Relaxed surfaces of SnAgF6 (P-1)

Miller indices refer to the conventional cell with roughly a = 5.1 Å, b = 5.2 Å, c = 5.6 Å, alpha = 115.7°, beta = 89.3°, gamma = 118.8°. A slab's termination, or an adsorbate's site, needn't be the most stable one. Unless it was free, the lattice is the bulk crystal's, which may come from another functional.

A (010) slab (6 Ag, 36 F and 6 Sn atoms), relaxed in r2SCAN+rVV10:
48
Lattice="5.0692 0 0 -0.2809 11.1862 0 0 0 25.6702" pbc="T T F"
F 0.865 0.355 7.228
F 0.725 5.948 7.228
F 4.092 3.911 8.188
F 3.951 9.504 8.188
F 3.459 1.037 8.354
F 3.319 6.63 8.354
Sn 0.017 0.002 8.89
Ag 2.482 2.786 8.939
Sn -0.124 5.595 8.89
Ag 2.341 8.379 8.939
F 1.467 4.518 9.495
F 1.326 10.111 9.495
F 0.836 1.679 9.643
F 0.695 7.272 9.643
F 4.152 5.212 10.613
F 4.012 10.805 10.613
F 3.423 2.352 11.123
F 3.282 7.945 11.123
F 1.8 0.285 12.121
F 1.66 5.878 12.121
F 0.998 2.992 12.265
F 0.858 8.585 12.265
Sn 2.613 1.965 12.835
Ag 0.008 4.762 12.835
Sn 2.472 7.558 12.835
Ag -0.133 10.355 12.835
F 4.227 0.938 13.405
F 4.087 6.531 13.405
F 3.425 3.645 13.549
F 3.285 9.238 13.549
F 1.803 1.578 14.547
F 1.662 7.171 14.547
F 0.932 4.311 15.057
F 0.792 9.904 15.057
F 4.389 2.251 16.027
F 4.249 7.844 16.027
F 3.618 5.005 16.175
F 3.478 10.598 16.175
Ag 2.743 1.144 16.731
Ag 2.603 6.737 16.731
Sn 0.139 3.928 16.78
Sn -0.001 9.521 16.78
F 1.766 2.893 17.316
F 1.626 8.486 17.316
F 1.133 0.019 17.482
F 0.993 5.612 17.482
F 4.36 3.575 18.442
F 4.219 9.169 18.442

A (010) slab (10 Ag, 60 F and 10 Sn atoms), relaxed in r2SCAN+rVV10 with the first 28 atoms held:
80
Lattice="5.0692 0 0 -0.2809 11.1862 0 0 0 33.4997" pbc="T T F"
F 4.233 0.945 13.404
F 4.092 6.538 13.404
F 3.423 3.648 13.546
F 3.282 9.241 13.546
F 1.818 1.581 14.555
F 1.677 7.174 14.555
F 0.951 4.315 15.03
F 0.811 9.908 15.03
F 4.415 2.247 16.039
F 4.275 7.84 16.039
F 3.605 4.95 16.181
F 3.465 10.543 16.181
Ag 2.761 1.134 16.75
Sn 0.156 3.93 16.75
Ag 2.62 6.727 16.75
Sn 0.016 9.523 16.75
F 1.776 2.91 17.319
F 1.636 8.503 17.319
F 1.107 0.02 17.461
F 0.966 5.613 17.461
F 4.43 3.546 18.47
F 4.29 9.139 18.47
F 3.704 0.687 18.944
F 3.564 6.28 18.944
F 1.959 4.212 19.954
F 1.818 9.805 19.954
F 1.289 1.322 20.095
F 1.149 6.915 20.095
F 0.853 0.359 7.221
F 0.712 5.952 7.221
F 4.088 3.909 8.187
F 3.948 9.502 8.187
F 3.448 1.035 8.352
F 3.308 6.628 8.352
Sn 0.01 0.003 8.885
Ag 2.476 2.787 8.94
Sn -0.131 5.596 8.885
Ag 2.336 8.38 8.94
F 1.463 4.523 9.49
F 1.322 10.116 9.49
F 0.827 1.681 9.638
F 0.686 7.275 9.638
F 4.147 5.213 10.609
F 4.007 10.806 10.609
F 3.418 2.354 11.123
F 3.277 7.947 11.123
F 1.803 0.284 12.123
F 1.662 5.877 12.123
F 0.994 2.988 12.266
F 0.853 8.581 12.266
Sn 2.612 1.966 12.837
Ag 0.003 4.763 12.825
Sn 2.471 7.559 12.837
Ag -0.137 10.356 12.825
Sn 2.91 0.302 20.663
Ag 0.309 3.097 20.675
Sn 2.769 5.895 20.663
Ag 0.168 8.69 20.675
F 4.387 4.873 21.234
F 4.247 10.466 21.234
F 3.719 1.983 21.377
F 3.579 7.576 21.377
F 1.964 5.506 22.377
F 1.823 11.1 22.377
F 1.234 2.648 22.89
F 1.094 8.241 22.89
F 4.695 0.586 23.862
F 4.555 6.179 23.862
F 3.919 3.337 24.01
F 3.778 8.93 24.01
Sn 0.443 2.264 24.614
Ag 2.905 5.074 24.56
Sn 0.302 7.857 24.614
Ag 2.765 10.667 24.56
F 2.074 1.233 25.148
F 1.933 6.826 25.148
F 1.293 3.952 25.313
F 1.153 9.545 25.313
F 4.669 1.909 26.278
F 4.529 7.502 26.278
